Relaxed structures from a DFT study of these cases:
- Fe (Im-3m)
- pseudomorphic Fe on bare ZrN(100)

They can include metastable forms and reference structures, such as a clean host or a free molecule. Learned potentials proposed many of the starting structures, and made any amorphous part.

Whole layers (FeN8Zr8, net moment 3.1 μB), relaxed in r2SCAN+rVV10 with the first 4 atoms held:
17
Lattice="2.693 -1.7953 0 1.7953 2.693 0 0 0 38.1" pbc="T T F"
Zr 0 0 2
N 2.244 0.449 2
N 0 0 4.289
Zr 2.244 0.449 4.289
Zr 0 0 6.577
N 2.244 0.449 6.591
N 0 0 8.858
Zr 2.244 0.449 8.88
Zr 0 0 11.16
N 2.244 0.449 11.154
Zr 2.244 0.449 13.424
N 0 0 13.453
Zr 0 0 15.736
N 2.244 0.449 15.77
N 0 0 17.933
Zr 2.244 0.449 18.103
Fe 0 0 19.873

Whole layers (FeN8Zr8, net moment 3.3 μB), relaxed in r2SCAN+rVV10 with the first 4 atoms held:
17
Lattice="2.693 -1.7953 0 1.7953 2.693 0 0 0 38.1" pbc="T T F"
Zr 0 0 2
N 2.244 0.449 2
N 0 0 4.289
Zr 2.244 0.449 4.289
Zr 0 0 6.581
N 2.244 0.449 6.589
N 0 0 8.85
Zr 2.244 0.449 8.883
Zr 0 0 11.141
N 2.244 0.449 11.178
N 0 0 13.422
Zr 2.244 0.449 13.454
Zr 0 0 15.728
N 2.244 0.449 15.787
N 0 0 17.981
Zr 2.244 0.449 18.036
Fe 2.244 0.449 20.943

Whole layers (FeN8Zr8, net moment 3.1 μB), relaxed in r2SCAN+rVV10 with the first 4 atoms held:
17
Lattice="2.693 -1.7953 0 1.7953 2.693 0 0 0 38.1" pbc="T T F"
Zr 0 0 2
N 2.244 0.449 2
N 0 0 4.289
Zr 2.244 0.449 4.289
Zr 0 0 6.584
N 2.244 0.449 6.585
N 0 0 8.859
Zr 2.244 0.449 8.878
Zr 0 0 11.151
N 2.244 0.449 11.168
N 0 0 13.436
Zr 2.244 0.449 13.447
Zr 0 0 15.736
N 2.244 0.449 15.784
N 0 0 17.984
Zr 2.244 0.449 18.078
Fe 1.347 -0.898 20.386

Whole layers (FeN8Zr8, net moment 2.9 μB), relaxed in PBEsol with the first 4 atoms held:
17
Lattice="2.693 -1.7953 0 1.7953 2.693 0 0 0 38.1" pbc="T T F"
Zr 0 0 2
N 2.244 0.449 2
N 0 0 4.289
Zr 2.244 0.449 4.289
Zr 0 0 6.558
N 2.244 0.449 6.565
N 0 0 8.817
Zr 2.244 0.449 8.84
Zr 0 0 11.096
N 2.244 0.449 11.104
N 0 0 13.37
Zr 2.244 0.449 13.358
Zr 0 0 15.641
N 2.244 0.449 15.668
N 0 0 17.833
Zr 2.244 0.449 17.945
Fe 0 0 19.704

Whole layers (FeN8Zr8, net moment 2.9 μB), relaxed in rev-vdW-DF2 with the first 4 atoms held:
17
Lattice="2.693 -1.7953 0 1.7953 2.693 0 0 0 38.1" pbc="T T F"
Zr 0 0 2
N 2.244 0.449 2
N 0 0 4.289
Zr 2.244 0.449 4.289
Zr 0 0 6.581
N 2.244 0.449 6.588
N 0 0 8.86
Zr 2.244 0.449 8.88
Zr 0 0 11.159
N 2.244 0.449 11.164
Zr 2.244 0.449 13.439
N 0 0 13.451
Zr 0 0 15.741
N 2.244 0.449 15.773
N 0 0 17.947
Zr 2.244 0.449 18.081
Fe 0 0 19.86

Whole layers (FeN8Zr8, net moment 2.9 μB), relaxed in RPBE with the first 4 atoms held:
17
Lattice="2.693 -1.7953 0 1.7953 2.693 0 0 0 38.1" pbc="T T F"
Zr 0 0 2
N 2.244 0.449 2
N 0 0 4.289
Zr 2.244 0.449 4.289
Zr 0 0 6.615
N 2.244 0.449 6.621
N 0 0 8.922
Zr 2.244 0.449 8.941
Zr 0 0 11.251
N 2.244 0.449 11.252
N 0 0 13.57
Zr 2.244 0.449 13.555
Zr 0 0 15.891
N 2.244 0.449 15.922
N 0 0 18.121
Zr 2.244 0.449 18.275
Fe 0 0 20.082

Whole layers (Fe2N8Zr8, net moment 5.5 μB), relaxed in r2SCAN+rVV10 with the first 4 atoms held:
18
Lattice="2.693 -1.7953 0 1.7953 2.693 0 0 0 38.1" pbc="T T F"
Zr 0 0 2
N 2.244 0.449 2
N 0 0 4.289
Zr 2.244 0.449 4.289
Zr 0 0 6.579
N 2.244 0.449 6.589
N 0 0 8.863
Zr 2.244 0.449 8.878
Zr 0 0 11.164
N 2.244 0.449 11.153
Zr 2.244 0.449 13.428
N 0 0 13.456
Zr 0 0 15.733
N 2.244 0.449 15.771
N 0 0 17.955
Zr 2.244 0.449 18.084
Fe 0 0 19.948
Fe 2.244 0.449 20.955

Whole layers (Fe2N8Zr8, net moment 5.8 μB), relaxed in r2SCAN+rVV10 with the first 4 atoms held:
18
Lattice="2.693 -1.7953 0 1.7953 2.693 0 0 0 38.1" pbc="T T F"
Zr 0 0 2
N 2.244 0.449 2
N 0 0 4.289
Zr 2.244 0.449 4.289
Zr 0 0 6.583
N 2.244 0.449 6.587
N 0 0 8.854
Zr 2.244 0.449 8.88
Zr 0 0 11.144
N 2.244 0.449 11.174
N 0 0 13.428
Zr 2.244 0.449 13.455
Zr 0 0 15.725
N 2.244 0.449 15.776
N 0 0 17.992
Zr 2.244 0.449 18.041
Fe 1.346 -0.898 20.372
Fe 0.898 1.347 21.264

Whole layers (Fe2N8Zr8, net moment 5.2 μB), relaxed in PBEsol with the first 4 atoms held:
18
Lattice="2.693 -1.7953 0 1.7953 2.693 0 0 0 38.1" pbc="T T F"
Zr 0 0 2
N 2.244 0.449 2
N 0 0 4.289
Zr 2.244 0.449 4.289
Zr 0 0 6.56
N 2.244 0.449 6.564
N 0 0 8.821
Zr 2.244 0.449 8.838
Zr 0 0 11.101
N 2.244 0.449 11.1
N 0 0 13.375
Zr 2.244 0.449 13.357
Zr 0 0 15.638
N 2.244 0.449 15.672
N 0 0 17.852
Zr 2.244 0.449 17.948
Fe 0 0 19.782
Fe 2.244 0.449 20.763

Whole layers (Fe2N8Zr8, net moment 5.2 μB), relaxed in rev-vdW-DF2 with the first 4 atoms held:
18
Lattice="2.693 -1.7953 0 1.7953 2.693 0 0 0 38.1" pbc="T T F"
Zr 0 0 2
N 2.244 0.449 2
N 0 0 4.289
Zr 2.244 0.449 4.289
Zr 0 0 6.583
N 2.244 0.449 6.588
N 0 0 8.865
Zr 2.244 0.449 8.879
Zr 0 0 11.164
N 2.244 0.449 11.16
Zr 2.244 0.449 13.438
N 0 0 13.455
Zr 0 0 15.737
N 2.244 0.449 15.776
N 0 0 17.965
Zr 2.244 0.449 18.081
Fe 0 0 19.93
Fe 2.244 0.449 20.93

Whole layers (Fe2N8Zr8, net moment 5.3 μB), relaxed in RPBE with the first 4 atoms held:
18
Lattice="2.693 -1.7953 0 1.7953 2.693 0 0 0 38.1" pbc="T T F"
Zr 0 0 2
N 2.244 0.449 2
N 0 0 4.289
Zr 2.244 0.449 4.289
Zr 0 0 6.617
N 2.244 0.449 6.62
N 0 0 8.927
Zr 2.244 0.449 8.939
N 2.244 0.449 11.248
Zr 0 0 11.255
N 0 0 13.574
Zr 2.244 0.449 13.554
Zr 0 0 15.883
N 2.244 0.449 15.926
N 0 0 18.134
Zr 2.244 0.449 18.268
Fe 0 0 20.143
Fe 2.244 0.449 21.198

Whole layers (Fe3N8Zr8, net moment 8.5 μB), relaxed in r2SCAN+rVV10 with the first 4 atoms held:
19
Lattice="2.693 -1.7953 0 1.7953 2.693 0 0 0 38.1" pbc="T T F"
Zr 0 0 2
N 2.244 0.449 2
N 0 0 4.289
Zr 2.244 0.449 4.289
Zr 0 0 6.58
N 2.244 0.449 6.588
N 0 0 8.862
Zr 2.244 0.449 8.877
Zr 0 0 11.164
N 2.244 0.449 11.153
Zr 2.244 0.449 13.427
N 0 0 13.458
Zr 0 0 15.738
N 2.244 0.449 15.772
N 0 0 17.941
Zr 2.244 0.449 18.107
Fe 0 0 19.92
Fe 2.245 0.448 21.146
Fe 0.001 -0.001 22.306

Whole layers (Fe3N8Zr8, net moment 7.4 μB), relaxed in PBEsol with the first 4 atoms held:
19
Lattice="2.693 -1.7953 0 1.7953 2.693 0 0 0 38.1" pbc="T T F"
Zr 0 0 2
N 2.244 0.449 2
N 0 0 4.289
Zr 2.244 0.449 4.289
Zr 0 0 6.559
N 2.244 0.449 6.564
N 0 0 8.821
Zr 2.244 0.449 8.837
Zr 0 0 11.101
N 2.244 0.449 11.097
N 0 0 13.375
Zr 2.244 0.449 13.352
Zr 0 0 15.637
N 2.244 0.449 15.677
N 0 0 17.828
Zr 2.244 0.449 17.961
Fe 0 0 19.743
Fe 2.244 0.449 20.949
Fe 0 0 22.002

Whole layers (Fe3N8Zr8, net moment 7.5 μB), relaxed in rev-vdW-DF2 with the first 4 atoms held:
19
Lattice="2.693 -1.7953 0 1.7953 2.693 0 0 0 38.1" pbc="T T F"
Zr 0 0 2
N 2.244 0.449 2
N 0 0 4.289
Zr 2.244 0.449 4.289
N 2.243 0.447 6.587
Zr 1.794 2.691 6.582
Zr 2.242 0.446 8.878
N 1.793 2.69 8.865
N 2.241 0.445 11.157
Zr 1.793 2.689 11.165
Zr 2.241 0.443 13.433
N 1.792 2.688 13.457
Zr 1.791 2.687 15.736
N 2.24 0.443 15.781
N 1.791 2.687 17.943
Zr 2.24 0.442 18.098
Fe 1.791 2.687 19.892
Fe 2.24 0.443 21.11
Fe 1.791 2.687 22.192

Whole layers (Fe3N8Zr8, net moment 7.9 μB), relaxed in RPBE with the first 4 atoms held:
19
Lattice="2.693 -1.7953 0 1.7953 2.693 0 0 0 38.1" pbc="T T F"
Zr 0 0 2
N 2.244 0.449 2
N 0 0 4.289
Zr 2.244 0.449 4.289
Zr 0 0 6.616
N 2.244 0.449 6.62
N 0 0 8.929
Zr 2.244 0.449 8.938
N 2.244 0.449 11.246
Zr 0 0 11.258
N 0 0 13.58
Zr 2.244 0.449 13.55
Zr 0 0 15.89
N 2.244 0.449 15.929
N 0 0 18.121
Zr 2.244 0.449 18.292
Fe 0 0 20.116
Fe 2.244 0.448 21.375
Fe 0 0 22.524
